Relaxed structures from a DFT study of one Hf atom on free-standing monolayer 1H-MoS2 with two S vacancies, one in each face and as close as they can be

They can include metastable forms and reference structures, such as a clean host or a free molecule. Learned potentials proposed many of the starting structures, and made any amorphous part.

A slab (HfMo27S52, net moment 2 μB), relaxed in r2SCAN+rVV10:
80
Lattice="14.2758 8.2421 0 -14.2758 8.2421 0 0 0 17" pbc="T T F"
S -4.752 2.765 6.835
S -1.549 2.773 6.769
S 1.547 2.773 6.77
S 4.749 2.765 6.835
S -9.509 5.513 6.835
S -6.339 5.516 6.848
S -3.17 5.51 6.842
S -0.001 5.528 6.834
S 3.167 5.51 6.842
S 6.336 5.516 6.848
S 9.507 5.512 6.835
S -11.122 8.232 6.771
S 11.119 8.231 6.77
S -7.942 8.265 6.843
S -1.59 8.272 6.847
S 1.588 8.272 6.847
S 7.939 8.266 6.843
S -6.352 11.007 6.848
S -3.169 11.02 6.842
S -0.001 11.021 6.833
S 3.167 11.02 6.841
S 6.349 11.007 6.848
S -1.611 13.79 6.768
S 1.608 13.791 6.768
S -4.76 8.265 6.856
S 4.758 8.265 6.855
Mo -1.538 0.91 8.268
Mo 1.535 0.911 8.27
Mo -0.001 14.731 8.264
Mo -6.337 3.681 8.4
Mo -3.152 3.659 8.378
Mo -0.001 3.658 8.353
Mo 3.149 3.659 8.379
Mo 6.334 3.681 8.401
Mo -11.129 6.448 8.354
Mo -7.936 6.434 8.397
Mo -4.752 6.426 8.406
Mo -1.586 6.431 8.395
Mo 1.584 6.431 8.395
Mo 4.75 6.426 8.406
Mo 7.933 6.434 8.396
Mo 11.127 6.447 8.353
Mo -9.553 9.176 8.38
Mo -6.357 9.178 8.407
Mo -3.171 9.191 8.406
Mo -0.001 9.191 8.399
Mo 3.168 9.191 8.405
Mo 6.354 9.178 8.406
Mo 9.551 9.176 8.379
Mo -4.758 11.931 8.396
Mo 4.756 11.931 8.396
Mo -1.574 11.96 8.377
Mo 1.572 11.96 8.377
S -1.523 2.65 9.917
S 1.522 2.652 9.918
S -4.735 2.756 9.937
S 4.732 2.756 9.938
S -9.545 5.532 9.931
S -3.158 5.488 9.948
S -0.001 5.488 9.93
S 3.155 5.488 9.949
S 9.543 5.533 9.931
S -11.242 8.27 9.919
S -7.966 8.267 9.95
S 7.964 8.267 9.949
S 11.24 8.27 9.918
S -3.155 11.041 9.948
S -0.001 11.04 9.936
S 3.153 11.041 9.948
S -1.513 13.875 9.916
S 1.511 13.874 9.915
S -6.346 5.514 9.957
S 6.344 5.515 9.957
S -4.76 8.265 9.959
S -1.584 8.266 9.956
S 1.582 8.267 9.956
S 4.757 8.265 9.958
S -6.349 11.014 9.957
S 6.346 11.014 9.957
Hf -0.004 0.014 10.232

A slab (HfMo27S52, net moment 2 μB), relaxed in r2SCAN+rVV10:
80
Lattice="14.2758 8.2421 0 -14.2758 8.2421 0 0 0 17" pbc="T T F"
S -1.574 2.701 6.717
S 1.571 2.701 6.717
S -6.372 5.496 6.81
S -3.187 5.484 6.78
S -0.001 5.484 6.768
S 3.185 5.484 6.78
S 6.369 5.495 6.81
S -11.156 8.229 6.806
S -7.959 8.248 6.821
S -4.773 8.245 6.806
S -1.593 8.242 6.792
S 1.591 8.242 6.792
S 4.77 8.245 6.806
S 7.956 8.247 6.82
S 11.154 8.23 6.806
S -9.511 10.979 6.805
S -6.33 10.994 6.821
S -3.144 11.007 6.832
S -0.001 10.993 6.836
S 3.141 11.007 6.832
S 6.327 10.994 6.821
S 9.508 10.979 6.805
S -4.714 13.755 6.849
S -1.557 13.776 6.811
S 1.554 13.775 6.812
S 4.711 13.755 6.849
Mo -0.002 15.331 7.804
Mo -1.52 0.917 8.272
Mo 1.517 0.917 8.272
Mo -3.163 3.648 8.334
Mo -0.001 3.615 8.296
Mo 3.161 3.648 8.334
Mo -1.593 6.392 8.329
Mo 1.59 6.392 8.329
Mo -7.951 6.418 8.378
Mo -4.765 6.403 8.352
Mo 4.763 6.403 8.352
Mo 7.949 6.418 8.378
Mo -3.177 9.15 8.361
Mo -0.001 9.134 8.36
Mo 3.175 9.15 8.361
Mo -9.547 9.165 8.375
Mo -6.357 9.157 8.372
Mo 6.354 9.156 8.372
Mo 9.544 9.165 8.375
Mo -7.928 11.905 8.366
Mo -4.743 11.909 8.385
Mo -1.552 11.878 8.412
Mo 1.549 11.878 8.412
Mo 4.741 11.909 8.385
Mo 7.925 11.905 8.366
Mo -3.115 14.673 8.403
Mo 3.112 14.672 8.404
S -1.538 2.701 9.877
S 1.535 2.701 9.877
S -4.741 2.76 9.908
S 4.738 2.76 9.908
S -9.534 5.511 9.934
S -6.349 5.496 9.918
S -3.165 5.475 9.892
S -0.001 5.452 9.863
S 3.162 5.475 9.892
S 6.346 5.496 9.918
S 9.531 5.511 9.934
S -4.764 8.228 9.915
S -1.591 8.205 9.903
S 1.588 8.205 9.903
S 4.761 8.228 9.914
S -11.241 8.281 9.92
S -7.956 8.251 9.932
S 7.954 8.251 9.931
S 11.237 8.281 9.919
S -0.001 10.932 9.943
S -6.346 10.99 9.928
S -3.175 10.957 9.936
S 3.173 10.956 9.936
S 6.344 10.99 9.928
S -1.718 13.632 10.187
S 1.717 13.63 10.188
Hf 0.001 15.303 10.283

A slab (HfMo27S52, net moment 2 μB), relaxed in r2SCAN+rVV10:
80
Lattice="14.2758 8.2421 0 -14.2758 8.2421 0 0 0 17" pbc="T T F"
S -1.53 2.654 6.843
S -11.246 8.196 6.81
Mo 0.548 16.009 6.763
S 1.566 2.705 6.898
S 4.728 2.747 6.885
S -6.355 5.474 6.858
S -3.164 5.458 6.859
S -0.004 5.487 6.878
S 3.158 5.478 6.889
S 6.334 5.485 6.882
S -7.98 8.239 6.866
S -4.773 8.226 6.866
S -1.592 8.24 6.888
S 1.575 8.242 6.897
S 4.756 8.235 6.886
S 7.959 8.228 6.885
S 11.206 8.194 6.893
S -6.356 10.983 6.879
S -3.167 10.995 6.918
S 3.129 10.998 6.919
S 6.333 10.974 6.877
S 9.535 10.956 6.869
S -4.749 13.732 6.92
S 4.729 13.73 6.895
S 1.543 13.79 6.942
S -0.023 10.998 6.951
S -1.542 13.794 7.008
Mo -1.425 0.855 8.392
Mo -3.146 3.615 8.413
Mo -0.004 3.641 8.429
Mo -7.943 6.4 8.418
Mo -4.763 6.38 8.411
Mo -1.597 6.392 8.426
Mo 1.576 6.401 8.442
Mo 4.747 6.398 8.439
Mo 7.916 6.397 8.445
Mo -6.374 9.138 8.418
Mo -3.198 9.134 8.438
Mo 6.357 9.145 8.434
Mo 9.566 9.144 8.433
Mo -9.579 9.157 8.424
Mo -7.951 11.889 8.435
Mo 4.752 11.897 8.446
Mo 7.937 11.885 8.418
Mo 1.523 0.963 8.495
Mo 3.157 3.652 8.459
Mo -11.105 6.414 8.487
Mo 11.074 6.413 8.518
Mo -0.011 9.144 8.466
Mo 3.171 9.145 8.451
Mo -4.782 11.887 8.457
Mo -1.607 11.87 8.525
Mo 1.559 11.896 8.523
Hf -0.071 14.644 8.849
S -1.527 2.659 9.97
S -3.174 5.449 9.968
S -9.486 5.488 9.996
S -6.345 5.477 9.968
S -0.021 5.481 9.983
S 3.16 5.49 10.003
S 6.325 5.478 9.996
S 9.454 5.475 10.024
S -11.171 8.248 10.019
S -7.974 8.239 9.969
S -4.791 8.204 9.975
S -1.614 8.21 9.997
S 1.585 8.221 10.009
S 4.77 8.229 9.995
S 7.96 8.239 9.989
S 11.224 8.269 9.987
S -3.226 10.929 10.023
S -9.534 10.965 9.994
S -6.376 10.956 9.992
S 3.184 10.957 10.023
S 6.358 10.977 9.985
S 9.538 10.974 9.972
S 1.522 2.776 10.064
S -0.019 10.95 10.057
S -1.794 13.631 10.237
S 1.735 13.679 10.195

A slab (HfMo27S52), relaxed in r2SCAN+rVV10:
80
Lattice="14.2758 8.2421 0 -14.2758 8.2421 0 0 0 17" pbc="T T F"
S -11.079 8.238 5.934
S 1.555 2.8 5.993
S 4.742 2.809 6.04
S -7.897 8.201 6.007
S -1.599 2.659 6.087
S -6.374 5.485 6.078
S -3.19 5.473 6.087
S -0.042 5.461 6.104
S 3.14 5.508 6.089
S 6.329 5.512 6.08
S 9.506 5.514 6.073
S -4.756 8.233 6.073
S -1.602 8.233 6.094
S 1.555 8.237 6.104
S 4.723 8.256 6.097
S 7.906 8.26 6.081
S 11.134 8.252 6.06
S -6.353 11.003 6.059
S -3.177 11 6.075
S -0.021 10.999 6.094
S 3.124 11.012 6.095
S 6.296 11.005 6.092
S 9.485 10.99 6.087
S -1.57 13.796 6.059
S 1.507 13.826 6.097
S 4.675 13.762 6.087
Hf -12.833 9.07 7.426
Mo -9.494 9.182 7.505
Mo -3.198 3.636 7.641
Mo -0.051 3.594 7.636
Mo 3.146 3.674 7.627
Mo 6.343 3.668 7.619
Mo -7.977 6.415 7.614
Mo -4.782 6.401 7.635
Mo 4.73 6.415 7.646
Mo 7.917 6.428 7.634
Mo 11.107 6.432 7.624
Mo -11.182 6.495 7.627
Mo 12.707 9.066 7.613
Mo -6.358 9.157 7.603
Mo -3.189 9.163 7.638
Mo 6.316 9.171 7.646
Mo 9.502 9.16 7.635
Mo -4.767 11.916 7.623
Mo -1.603 11.929 7.635
Mo 1.54 11.943 7.644
Mo 4.705 11.931 7.646
Mo 7.895 11.908 7.642
Mo -0.085 14.757 7.618
Mo -1.617 6.396 7.653
Mo 1.554 6.393 7.655
Mo -0.028 9.162 7.653
Mo 3.135 9.173 7.654
S -7.989 8.25 9.138
S -1.604 2.627 9.178
S 4.73 2.772 9.214
S -0.04 5.445 9.195
S -6.39 5.504 9.184
S -3.205 5.471 9.2
S 3.146 5.486 9.203
S 6.337 5.5 9.183
S 9.513 5.508 9.18
S -9.595 5.559 9.178
S -4.79 8.244 9.182
S -1.616 8.239 9.204
S 1.553 8.239 9.208
S 11.148 8.245 9.189
S 4.73 8.251 9.203
S 7.917 8.254 9.195
S -6.347 10.985 9.168
S -3.187 11.007 9.188
S -0.032 11.013 9.197
S 3.122 11.022 9.206
S 6.3 11.011 9.2
S 9.485 10.985 9.192
S -1.57 13.808 9.191
S 1.487 13.859 9.166
S 1.573 2.659 9.276
Mo -11.098 9.164 9.551
S -11.358 7.697 11.066

A slab (HfMo27S52, net moment 2 μB), relaxed in r2SCAN+rVV10:
80
Lattice="14.2758 8.2421 0 -14.2758 8.2421 0 0 0 17" pbc="T T F"
S 1.55 2.785 6.223
S -1.581 2.637 6.304
S 4.735 2.8 6.259
S -6.374 5.489 6.315
S -3.185 5.469 6.301
S -0.043 5.461 6.309
S 3.137 5.51 6.285
S 6.327 5.51 6.275
S 9.502 5.51 6.27
S -11.102 8.195 6.263
S -7.921 8.189 6.269
S -4.76 8.232 6.29
S -1.603 8.24 6.297
S 1.558 8.248 6.305
S 11.149 8.244 6.268
S 4.726 8.265 6.299
S 7.917 8.263 6.281
S -6.358 10.994 6.268
S -3.171 11.01 6.279
S -0.013 11.019 6.308
S 3.13 11.035 6.325
S 6.303 11.014 6.319
S 9.498 10.993 6.302
S -1.559 13.827 6.28
S 4.653 13.786 6.416
S 1.532 13.88 6.411
Hf 1.394 0.838 7.703
Mo 3.15 3.691 7.84
Mo 6.344 3.676 7.826
Mo 4.73 6.418 7.842
Mo 7.916 6.426 7.829
Mo 11.091 6.429 7.831
Mo 12.729 9.035 7.837
Mo -9.508 9.208 7.764
Mo -6.357 9.159 7.827
Mo -3.187 9.172 7.844
Mo 9.513 9.159 7.841
Mo -4.77 11.918 7.824
Mo -1.602 11.941 7.847
Mo -3.182 3.628 7.856
Mo -0.047 3.609 7.859
Mo -7.949 6.405 7.886
Mo -4.768 6.401 7.857
Mo -1.612 6.403 7.859
Mo 1.554 6.4 7.855
Mo -0.029 9.168 7.856
Mo 3.139 9.175 7.864
Mo 6.327 9.164 7.853
Mo 1.533 11.937 7.885
Mo 4.721 11.91 7.897
Mo 7.912 11.904 7.868
Mo -0.115 14.801 7.876
Mo -11.175 6.499 8.039
S -1.584 2.614 9.397
S 4.744 2.82 9.441
S -6.344 5.491 9.427
S -3.184 5.469 9.414
S -0.036 5.467 9.406
S 3.148 5.505 9.408
S 6.337 5.512 9.381
S 9.498 5.505 9.382
S -1.614 8.247 9.407
S 1.552 8.24 9.409
S 4.735 8.246 9.405
S 7.928 8.245 9.398
S 11.15 8.233 9.402
S -7.966 8.265 9.383
S -4.776 8.251 9.397
S -6.343 10.996 9.377
S -3.189 11.016 9.393
S -0.049 11 9.414
S 3.12 10.999 9.441
S 6.33 10.979 9.427
S 9.506 10.974 9.409
S -1.614 13.818 9.42
S 1.381 13.796 9.431
S 1.57 2.712 9.501
S 4.78 13.716 9.47
Mo -11.098 9.242 9.76
S -11.258 7.381 10.777
